Relaxed surfaces of ClF5 (Cmc21)

Miller indices refer to the conventional cell with roughly a = 6.2 Å, b = 7.2 Å, c = 7.7 Å. A slab's termination, or an adsorbate's site, needn't be the most stable one. Unless it was free, the lattice is the bulk crystal's, which may come from another functional.

A (111) slab (6 Cl and 30 F atoms), relaxed in r2SCAN with the first 12 atoms held:
36
Lattice="4.7684 0 0 0.6627 9.0706 0 0 0 24.4675" pbc="T T F"
F 3.291 7.627 10.802
F 1.869 1.449 11.095
F 4.7 2.8 11.28
Cl 4.459 6.937 11.805
F 3.562 5.521 11.855
F 5.247 8.448 11.923
F 1.874 3.376 12.266
Cl 0.972 2.053 12.377
F 0.732 6.304 12.971
F 3.558 7.444 13.032
F 2.14 1.477 13.449
F 4.952 2.85 13.666
F 3.759 1.465 6.9
F 2.381 4.086 6.916
F 0.549 5.484 7.479
F 3.931 8.328 7.637
Cl 4.555 0.33 7.858
F 0.965 1.492 8.229
F 2.614 5.855 8.293
Cl 1.66 4.564 8.355
F 1.137 8.344 8.974
F 3.724 0.927 9.087
F 2.906 3.824 9.217
F 1.059 5.227 9.8
F 2.556 4.879 14.83
F 4.355 0.206 14.899
F 2.214 7.981 15.337
F 4.499 5.886 15.813
Cl 3.77 4.342 15.877
F 2.935 2.906 16.098
Cl 0.9 8.512 16.268
F 1.076 0.792 16.488
F 4.858 3.886 17.077
F 2.87 4.944 17.061
F 3.819 0.147 17.226
F 1.661 7.93 17.651

A (221) slab (10 Cl and 50 F atoms), relaxed in r2SCAN with the first 24 atoms held:
60
Lattice="4.7684 0 0 0.6627 16.1929 0 0 0 25.5971" pbc="T T F"
Cl 4.459 14.05 10.765
F 3.562 12.69 11.166
F 0.184 3.146 11.326
F 4.7 9.912 11.287
F 1.869 8.557 11.444
F 2.14 1.763 11.459
F 3.558 14.846 11.827
F 2.628 5.683 11.88
F 1.874 10.715 12.098
F 0.732 13.727 12.052
Cl 0.972 9.462 12.535
F 4.585 6.757 12.762
Cl 3.796 5.265 13.023
F 2.899 3.905 13.424
F 4.037 1.127 13.545
F 4.952 10.554 13.585
F 2.14 9.171 13.717
F 1.869 15.965 13.702
F 2.895 6.061 14.085
F 2.628 13.091 14.139
F 4.837 4.942 14.31
F 1.211 1.93 14.357
Cl 0.31 0.677 14.793
F 4.585 14.165 15.02
F 2.277 10.047 6.761
F 5.165 11.466 6.995
F 3.739 7.533 7.362
F 2.463 12.14 7.572
Cl 1.582 10.88 8.036
F 3.26 5.581 8.631
Cl 4.54 6.68 8.573
F 0.945 7.906 8.641
F 4.773 2.62 9.002
F 2.894 10.463 9.015
F 1.933 1.245 9.155
F 0.998 11.906 9.268
F 3.704 7.564 9.613
F 3.29 14.47 9.618
F 1.927 3.371 9.903
F 0.462 5.943 9.919
Cl 1.008 2.102 10.258
F 5.249 15.54 10.5
Cl 3.801 12.667 15.28
F 4.373 8.292 15.41
F 2.912 11.307 15.679
F 4.287 1.765 15.842
F 1.477 0.388 15.978
F 1.56 7.185 16.232
F 2.897 13.459 16.345
F 1.982 4.102 16.365
F 4.847 12.352 16.559
F 1.116 9.345 16.712
Cl 5.03 8.006 16.947
F 3.884 5.326 17.165
Cl 3.113 3.864 17.596
F 3.86 9.002 17.631
F 2.228 2.551 18.142
F 1.032 7.895 18.44
F 2.153 4.774 18.507
F 4.108 3.749 18.948
